Relaxed structures from a DFT study of Li on Zn's site next to interstitial H in InGaZnO4 (P2/m); Ga and Zn ordered in rows

They can include metastable forms, forms that only their symmetry keeps from distorting, and reference structures, such as a clean host or a free molecule. Many lattices were held, and may come from another functional. Learned potentials proposed many of the starting structures, and made any amorphous part.

A supercell with the defect (12 Ga, 1 H, 12 In, 1 Li, 48 O and 11 Zn atoms), relaxed in r2SCAN:
85
Lattice="1.6403 4.7527 -8.5799 1.5974 -6.6892 -8.6074 -9.9304 5.6838 -0.0275" pbc="T T T"
Ga -1.739 0.903 -17.146
O -0.122 -0.073 -16.953
O -4.969 2.819 -16.826
O -1.757 0.888 -15.013
O -6.629 3.82 -14.937
Ga -5.003 2.828 -14.766
Zn -0.044 -0.026 -14.637
O -3.356 -0.046 -12.789
O -5.017 2.831 -12.803
O 1.631 -2.832 -12.692
O -0.003 0.011 -12.654
O -6.664 5.685 -12.683
O -1.648 2.857 -12.633
In -0.056 -1.924 -11.669
In -5.01 0.914 -11.693
In -1.697 0.932 -11.652
In -3.349 3.785 -11.67
In 1.602 0.948 -11.553
In -6.662 3.752 -11.624
O -0.073 -3.847 -10.678
O -1.722 -0.987 -10.643
O -6.654 1.85 -10.574
O -3.377 1.864 -10.648
O -5.012 4.704 -10.615
O -6.68 7.585 -10.583
O -5.014 -0.983 -10.528
O 1.602 -0.98 -10.492
O -0.05 1.89 -10.478
O -1.702 4.755 -10.502
H 1.646 -5.388 -9.426
Zn -0.089 -3.83 -8.688
Zn -1.7 -0.995 -8.659
Zn -3.344 1.871 -8.67
Ga -5.035 -1.007 -8.578
O -8.274 0.832 -8.612
Ga -6.651 1.848 -8.628
Zn -4.996 4.713 -8.634
Ga -1.681 4.723 -8.556
Zn -6.651 7.597 -8.603
Ga 1.599 -0.989 -8.549
Ga -0.057 1.882 -8.534
O -3.408 -1.966 -8.378
O -5.052 0.888 -8.379
O -6.712 3.718 -8.403
Li -8.304 10.22 -8.42
O -0.003 -1.925 -8.266
O 1.562 0.899 -8.342
O -0.104 3.739 -8.318
O -3.294 3.798 -8.252
O -4.938 6.649 -8.255
O -1.658 0.935 -8.245
O -6.793 1.793 -6.529
O -8.339 4.669 -6.451
O 0.075 -3.835 -6.375
O -5.023 -0.991 -6.413
O -0.068 1.847 -6.372
O -1.731 4.737 -6.393
O -1.617 -0.972 -6.322
O -3.3 1.904 -6.314
O -4.958 4.741 -6.323
O -6.578 7.61 -6.306
Ga -0.008 -1.936 -6.092
Zn -5.022 0.939 -6.065
Ga -1.684 0.917 -6.133
Ga -3.323 3.789 -6.124
Zn -0.01 3.813 -6.088
Zn -8.282 6.609 -6.072
Ga -4.963 6.636 -6.123
Zn -3.336 -1.928 -6.034
Ga -8.313 0.877 -5.968
Zn -6.657 3.738 -6.029
O -1.698 0.921 -4.19
O -3.333 3.8 -4.178
O -0.016 -1.921 -4.143
O -5.002 0.971 -4.079
O -6.636 3.782 -4.052
O -8.242 6.626 -4.094
In -0.012 1.914 -3.179
In -3.331 1.895 -3.065
In -1.655 -0.937 -2.978
In -6.633 1.895 -2.979
In -4.975 4.748 -3.05
In -8.304 4.757 -2.991
O -0.031 0.084 -1.977
O -4.961 2.851 -1.905

A supercell with the defect (12 Ga, 1 H, 12 In, 1 Li, 48 O and 11 Zn atoms), relaxed in HSE06:
85
Lattice="1.6403 4.7527 -8.5799 1.5974 -6.6892 -8.6074 -9.9304 5.6838 -0.0275" pbc="T T T"
Ga -1.743 0.899 -17.155
O -0.13 -0.08 -16.959
O -4.966 2.821 -16.825
O -1.762 0.885 -15.008
O -6.624 3.828 -14.931
Ga -5.001 2.83 -14.761
Zn -0.047 -0.029 -14.629
O -3.359 -0.046 -12.781
O -5.018 2.83 -12.798
O 1.629 -2.835 -12.679
O -6.665 5.684 -12.683
O -0.006 0.01 -12.642
O -1.65 2.857 -12.62
In -0.057 -1.924 -11.668
In -5.011 0.915 -11.693
In -1.698 0.932 -11.65
In -3.35 3.784 -11.669
In 1.601 0.948 -11.555
In -6.662 3.752 -11.629
O -0.077 -3.846 -10.689
O -1.724 -0.988 -10.654
O -3.378 1.863 -10.658
O -6.649 1.855 -10.58
O -5.014 4.706 -10.628
O -6.68 7.584 -10.597
O -5.015 -0.985 -10.534
O 1.605 -0.979 -10.501
O -0.047 1.891 -10.486
O -1.699 4.754 -10.508
H 1.656 -5.39 -9.425
Zn -0.091 -3.832 -8.697
Zn -1.701 -0.996 -8.665
Zn -3.343 1.871 -8.674
Ga -5.039 -1.011 -8.588
Ga 1.595 -0.991 -8.559
O -8.266 0.84 -8.623
Ga -6.647 1.85 -8.636
Zn -4.995 4.716 -8.643
Ga -1.683 4.718 -8.564
Zn -6.651 7.598 -8.612
Ga -0.06 1.879 -8.544
O -3.417 -1.974 -8.388
O -5.059 0.881 -8.387
O 1.554 0.894 -8.35
O -6.718 3.715 -8.41
Li -8.306 10.216 -8.413
O 0.001 -1.924 -8.277
O -0.114 3.73 -8.321
O -3.29 3.802 -8.258
O -4.935 6.654 -8.262
O -1.653 0.936 -8.25
O -6.793 1.793 -6.523
O 0.079 -3.828 -6.361
O -5.026 -0.996 -6.407
O -0.071 1.844 -6.366
O -8.346 4.667 -6.447
O -1.735 4.732 -6.386
O -1.61 -0.967 -6.315
O -3.291 1.909 -6.307
O -4.949 4.749 -6.316
O -6.572 7.614 -6.3
Ga -0.006 -1.932 -6.082
Zn -5.019 0.935 -6.058
Ga -1.679 0.92 -6.124
Ga -3.321 3.792 -6.115
Zn -0.01 3.811 -6.082
Zn -8.284 6.609 -6.064
Ga -4.961 6.64 -6.115
Zn -3.336 -1.929 -6.025
Ga -8.309 0.883 -5.962
Zn -6.657 3.743 -6.024
O -1.697 0.922 -4.182
O -3.336 3.799 -4.171
O -0.019 -1.919 -4.136
O -4.999 0.968 -4.068
O -8.245 6.629 -4.081
O -6.636 3.783 -4.042
In -0.014 1.914 -3.173
In -3.331 1.894 -3.065
In -1.655 -0.936 -2.978
In -6.633 1.895 -2.983
In -4.976 4.748 -3.049
In -8.305 4.758 -2.992
O -0.03 0.084 -1.986
O -4.962 2.849 -1.913

A supercell with the defect (12 Ga, 1 H, 12 In, 1 Li, 48 O and 11 Zn atoms), relaxed in PBEsol:
85
Lattice="1.6403 4.7527 -8.5799 1.5974 -6.6892 -8.6074 -9.9304 5.6838 -0.0275" pbc="T T T"
Ga -1.737 0.902 -17.146
O -0.115 -0.072 -16.949
O -4.968 2.819 -16.822
O -1.755 0.888 -15.014
O -6.631 3.82 -14.936
Ga -4.999 2.828 -14.761
Zn -0.045 -0.027 -14.637
O -3.355 -0.045 -12.788
O -5.015 2.833 -12.801
O 1.63 -2.826 -12.697
O -0.004 0.014 -12.657
O -6.664 5.688 -12.681
O -1.647 2.86 -12.634
In -0.058 -1.92 -11.67
In -5.009 0.916 -11.694
In -1.698 0.935 -11.653
In -3.348 3.787 -11.668
In 1.601 0.951 -11.552
In -6.66 3.755 -11.625
O -0.074 -3.843 -10.681
O -1.723 -0.984 -10.641
O -6.653 1.852 -10.583
O -3.377 1.866 -10.645
O -5.011 4.708 -10.612
O -6.681 7.59 -10.58
O -5.014 -0.981 -10.529
O 1.602 -0.978 -10.494
O -0.05 1.894 -10.479
O -1.702 4.757 -10.501
H 1.648 -5.43 -9.459
Zn -0.076 -3.837 -8.692
Zn -1.698 -0.998 -8.659
Zn -3.346 1.87 -8.668
Ga -5.034 -1.009 -8.579
Ga 1.598 -0.991 -8.551
O -8.273 0.818 -8.629
Ga -6.659 1.841 -8.635
Zn -4.998 4.712 -8.634
Ga -1.682 4.721 -8.555
Zn -6.648 7.599 -8.602
Ga -0.06 1.881 -8.534
O -3.404 -1.967 -8.377
O -5.053 0.888 -8.377
O -6.711 3.714 -8.402
Li -8.305 10.226 -8.381
O -0.004 -1.931 -8.266
O 1.565 0.9 -8.339
O -0.104 3.738 -8.314
O -3.297 3.796 -8.252
O -4.939 6.648 -8.254
O -1.661 0.931 -8.245
O -6.792 1.792 -6.53
O -8.338 4.668 -6.452
O 0.073 -3.837 -6.375
O -5.017 -0.99 -6.414
O -0.067 1.847 -6.373
O -1.731 4.737 -6.395
O -1.619 -0.975 -6.325
O -3.303 1.902 -6.317
O -4.963 4.74 -6.327
O -6.582 7.609 -6.307
Ga -0.008 -1.936 -6.09
Zn -5.024 0.938 -6.065
Ga -1.684 0.916 -6.131
Ga -3.325 3.789 -6.123
Zn -0.013 3.811 -6.087
Zn -8.284 6.607 -6.074
Ga -4.964 6.636 -6.123
Zn -3.336 -1.93 -6.031
Ga -8.313 0.877 -5.965
Zn -6.658 3.735 -6.029
O -1.697 0.921 -4.188
O -3.334 3.803 -4.178
O -0.017 -1.914 -4.138
O -5.002 0.972 -4.081
O -6.638 3.784 -4.054
O -8.243 6.627 -4.098
In -0.012 1.921 -3.184
In -3.331 1.897 -3.066
In -1.653 -0.932 -2.973
In -6.633 1.898 -2.979
In -4.976 4.75 -3.049
In -8.305 4.762 -2.99
O -0.028 0.1 -1.966
O -4.961 2.852 -1.907

A supercell with the defect (12 Ga, 1 H, 12 In, 1 Li, 48 O and 11 Zn atoms), relaxed in RPBE:
85
Lattice="1.6403 4.7527 -8.5799 1.5974 -6.6892 -8.6074 -9.9304 5.6838 -0.0275" pbc="T T T"
Ga -1.737 0.902 -17.148
O -0.115 -0.072 -16.951
O -4.99 2.836 -16.844
O -1.755 0.888 -15.008
O -6.636 3.82 -14.949
Ga -5.007 2.832 -14.763
Zn -0.041 -0.025 -14.641
O -3.355 -0.045 -12.792
O -5.022 2.835 -12.803
O 1.634 -2.826 -12.697
O -0.001 0.014 -12.662
O -6.662 5.688 -12.681
O -1.641 2.864 -12.637
In -0.056 -1.922 -11.67
In -5.01 0.915 -11.698
In -1.697 0.935 -11.658
In -3.348 3.787 -11.676
In 1.601 0.95 -11.552
In -6.662 3.754 -11.617
O -0.07 -3.847 -10.675
O -1.723 -0.984 -10.64
O -6.66 1.843 -10.578
O -3.379 1.866 -10.648
O -5.009 4.704 -10.608
O -6.682 7.586 -10.575
O -5.011 -0.978 -10.529
O 1.6 -0.979 -10.493
O -0.055 1.889 -10.478
O -1.707 4.758 -10.502
H 1.648 -5.428 -9.443
Zn -0.071 -3.841 -8.685
Zn -1.698 -0.997 -8.659
Zn -3.345 1.87 -8.673
Ga -5.04 -1.008 -8.581
Ga 1.598 -0.99 -8.551
O -8.274 0.796 -8.614
Ga -6.661 1.837 -8.633
Zn -4.998 4.709 -8.63
Ga -1.674 4.721 -8.556
Zn -6.654 7.607 -8.596
Ga -0.057 1.888 -8.534
O -3.408 -1.964 -8.378
O -5.05 0.89 -8.379
O -6.712 3.712 -8.409
Li -8.308 10.232 -8.403
O -0.003 -1.931 -8.271
O -1.659 0.935 -8.25
O 1.565 0.901 -8.343
O -3.291 3.796 -8.256
O -0.08 3.751 -8.335
O -4.942 6.65 -8.263
O -6.797 1.792 -6.531
O 0.074 -3.836 -6.38
O -5.024 -0.991 -6.409
O -0.068 1.852 -6.365
O -8.335 4.668 -6.446
O -1.725 4.735 -6.39
O -1.618 -0.975 -6.326
O -3.303 1.9 -6.31
O -4.964 4.738 -6.325
O -6.583 7.613 -6.305
Ga -0.006 -1.936 -6.085
Zn -5.028 0.943 -6.069
Ga -1.684 0.915 -6.129
Ga -3.322 3.788 -6.124
Zn -0.006 3.813 -6.086
Zn -8.284 6.607 -6.076
Ga -4.964 6.636 -6.125
Zn -3.337 -1.928 -6.035
Ga -8.315 0.874 -5.965
Zn -6.656 3.729 -6.026
O -1.695 0.915 -4.185
O -3.331 3.803 -4.179
O -0.017 -1.913 -4.136
O -5.005 0.976 -4.086
O -6.64 3.783 -4.052
O -8.244 6.62 -4.099
In -0.011 1.915 -3.18
In -3.33 1.897 -3.067
In -4.976 4.75 -3.051
In -1.651 -0.933 -2.96
In -6.632 1.897 -2.973
In -8.307 4.76 -2.979
O -0.027 0.088 -1.942
O -4.957 2.854 -1.906
